Relaxed surfaces of SrN6Ni2La5 (P4/mmm)

Miller indices refer to the conventional cell with roughly a = 3.8 Å, c = 17.5 Å. A slab's termination, or an adsorbate's site, needn't be the most stable one. Unless it was free, the lattice is the bulk crystal's, which may come from another functional.

A (001) slab (10 La, 12 N, 4 Ni and 2 Sr atoms, net moment 0.1 μB), relaxed in r2SCAN with the first 20 atoms held:
28
Lattice="3.7708 0 0 0 3.7708 0 0 0 47.9587" pbc="T T F"
N 0 0 12.952
La 1.885 1.885 12.988
Ni 0 0 14.796
N 0 0 16.555
Sr 1.885 1.885 16.555
Ni 0 0 18.315
La 1.885 1.885 20.122
N 0 0 20.159
N 1.885 1.885 22.594
La 0 0 22.668
N 0 0 25.29
La 1.885 1.885 25.29
La 0 0 27.912
N 1.885 1.885 27.987
N 0 0 30.422
La 1.885 1.885 30.459
Ni 0 0 32.266
N 0 0 34.025
Sr 1.885 1.885 34.025
Ni 0 0 35.785
La 1.885 1.885 7.866
N 0 0 7.987
La 0 0 10.415
N 1.885 1.885 10.383
La 1.885 1.885 37.518
N 0 0 37.67
N 1.885 1.885 39.853
La 0 0 40.019

A (110) slab (40 La, 48 N, 16 Ni and 8 Sr atoms), relaxed in r2SCAN with the first 56 atoms held:
112
Lattice="5.3328 0 0 0 34.9403 0 0 0 23.6391" pbc="T T F"
N 0 0 10.486
Sr 2.666 0 10.486
Ni 0 1.76 10.486
N 0 3.604 10.486
La 2.666 3.567 10.486
N 2.666 6.039 10.486
La 0 6.113 10.486
N 0 8.735 10.486
La 2.666 8.735 10.486
La 0 11.357 10.486
N 2.666 11.431 10.486
N 0 13.867 10.486
La 2.666 13.904 10.486
Ni 0 15.711 10.486
N 0 17.47 10.486
Sr 2.666 17.47 10.486
Ni 0 19.23 10.486
La 2.666 21.037 10.486
N 0 21.074 10.486
N 2.666 23.509 10.486
La 0 23.584 10.486
N 0 26.205 10.486
La 2.666 26.205 10.486
La 0 28.827 10.486
N 2.666 28.902 10.486
N 0 31.337 10.486
La 2.666 31.374 10.486
Ni 0 33.181 10.486
Sr 0 0 13.153
N 2.666 0 13.153
Ni 2.666 1.76 13.153
La 0 3.567 13.153
N 2.666 3.604 13.153
N 0 6.039 13.153
La 2.666 6.113 13.153
La 0 8.735 13.153
N 2.666 8.735 13.153
N 0 11.431 13.153
La 2.666 11.357 13.153
La 0 13.904 13.153
N 2.666 13.867 13.153
Ni 2.666 15.711 13.153
Sr 0 17.47 13.153
N 2.666 17.47 13.153
Ni 2.666 19.23 13.153
La 0 21.037 13.153
N 2.666 21.074 13.153
N 0 23.509 13.153
La 2.666 23.584 13.153
La 0 26.205 13.153
N 2.666 26.205 13.153
La 2.666 28.827 13.153
N 0 28.902 13.153
N 2.666 31.337 13.153
La 0 31.374 13.153
Ni 2.666 33.181 13.153
N 2.666 0 7.791
N 2.666 17.47 7.791
Sr 0 0 7.888
Ni 2.666 1.774 7.861
La 0 3.65 7.919
La 2.666 6.118 7.903
La 2.666 11.352 7.903
La 0 13.82 7.919
Ni 2.666 15.696 7.861
Sr 0 17.47 7.888
Ni 2.666 19.244 7.861
La 0 21.12 7.919
La 2.666 23.589 7.903
La 2.666 28.822 7.903
La 0 31.29 7.919
Ni 2.666 33.166 7.861
N 2.666 3.637 7.972
N 0 6.056 8.026
La 0 8.735 7.958
N 0 11.414 8.026
N 2.666 13.833 7.972
N 2.666 21.107 7.972
N 0 23.526 8.026
La 0 26.205 7.958
N 0 28.884 8.026
N 2.666 31.304 7.972
N 2.666 8.735 8.085
N 2.666 26.205 8.085
N 2.666 6.056 15.613
N 0 8.735 15.555
N 2.666 11.414 15.613
N 2.666 23.526 15.613
N 0 26.205 15.555
N 2.666 28.884 15.613
N 0 3.637 15.667
La 2.666 3.65 15.72
La 0 6.118 15.737
La 2.666 8.735 15.681
La 0 11.352 15.737
N 0 13.833 15.667
La 2.666 13.82 15.72
N 0 21.107 15.667
La 2.666 21.12 15.72
La 0 23.589 15.737
La 2.666 26.205 15.681
La 0 28.822 15.737
N 0 31.304 15.667
La 2.666 31.29 15.72
N 0 0 15.848
Sr 2.666 0 15.752
Ni 0 1.774 15.778
Ni 0 15.696 15.778
N 0 17.47 15.848
Sr 2.666 17.47 15.752
Ni 0 19.244 15.778
Ni 0 33.166 15.778

A (111) slab (40 La, 48 N, 16 Ni and 8 Sr atoms), relaxed in r2SCAN with the first 44 atoms held:
112
Lattice="5.3328 0 0 0 35.345 0 0 0 26.1834" pbc="T T F"
La 0 13.342 11.236
N 2.666 13.306 11.23
N 0 30.978 11.23
La 2.666 31.015 11.236
Ni 2.666 15.128 11.508
Ni 0 32.801 11.508
Sr 0 16.868 11.774
N 2.666 16.868 11.774
N 0 34.54 11.774
Sr 2.666 34.54 11.774
Ni 0 0.935 12.039
Ni 2.666 18.607 12.039
La 2.666 2.721 12.312
N 0 2.758 12.317
La 0 20.394 12.312
N 2.666 20.43 12.317
La 0 5.239 12.696
N 2.666 5.165 12.685
N 0 22.838 12.685
La 2.666 22.911 12.696
N 0 7.83 13.092
La 2.666 7.83 13.092
La 0 25.503 13.092
N 2.666 25.503 13.092
La 0 10.422 13.487
N 2.666 10.496 13.499
La 2.666 28.095 13.487
N 0 28.168 13.499
N 0 12.903 13.866
La 2.666 12.94 13.872
La 0 30.612 13.872
N 2.666 30.576 13.866
Ni 0 14.726 14.144
Ni 2.666 32.399 14.144
N 0 16.466 14.41
Sr 2.666 16.466 14.41
Sr 0 34.138 14.41
N 2.666 34.138 14.41
Ni 2.666 0.533 14.675
Ni 0 18.205 14.675
La 0 2.319 14.948
La 2.666 19.991 14.948
N 2.666 2.355 14.953
N 0 20.028 14.953
La 0 26.607 7.796
N 2.666 26.667 8.021
La 0 11.45 8.221
La 2.666 28.996 8.253
N 2.666 11.625 8.434
N 0 28.978 8.419
La 2.666 13.808 8.704
La 0 31.386 8.736
N 0 13.678 8.751
N 2.666 31.462 8.799
Ni 0 15.547 8.923
Ni 2.666 33.279 8.914
N 0 17.299 9.104
N 2.666 35.033 9.103
Sr 2.666 17.285 9.22
Sr 0 34.979 9.213
Ni 0 19.031 9.432
Ni 2.666 1.409 9.455
La 0 3.189 9.794
N 2.666 3.217 9.847
N 0 20.844 9.83
La 2.666 20.82 9.791
N 0 25.885 9.966
La 2.666 5.627 10.134
La 0 23.226 10.154
La 2.666 25.863 10.197
N 0 5.561 10.271
N 2.666 23.099 10.307
N 0 10.819 10.505
La 0 8.134 10.622
La 2.666 10.781 10.708
N 2.666 28.568 10.741
N 2.666 8.105 10.804
La 0 28.486 10.873
La 2.666 4.847 15.31
N 0 4.766 15.442
N 0 25.229 15.379
La 0 22.553 15.476
La 2.666 25.199 15.561
N 2.666 22.514 15.678
N 0 10.235 15.877
N 2.666 27.772 15.913
La 0 7.47 15.986
La 2.666 10.108 16.029
La 0 27.707 16.049
N 2.666 7.448 16.218
N 0 30.116 16.336
La 0 12.514 16.393
N 2.666 12.49 16.354
La 2.666 30.145 16.389
Ni 0 31.925 16.728
Ni 2.666 14.302 16.751
Sr 0 16.049 16.963
Sr 2.666 33.7 16.971
N 2.666 16.034 17.079
N 0 33.646 17.08
Ni 0 0.054 17.269
Ni 2.666 17.787 17.26
N 0 1.871 17.385
La 2.666 1.947 17.447
N 2.666 19.656 17.432
La 0 19.526 17.479
N 0 21.709 17.749
N 2.666 4.355 17.764
La 0 4.337 17.93
La 2.666 21.884 17.962
N 0 6.666 18.162
La 2.666 6.727 18.387
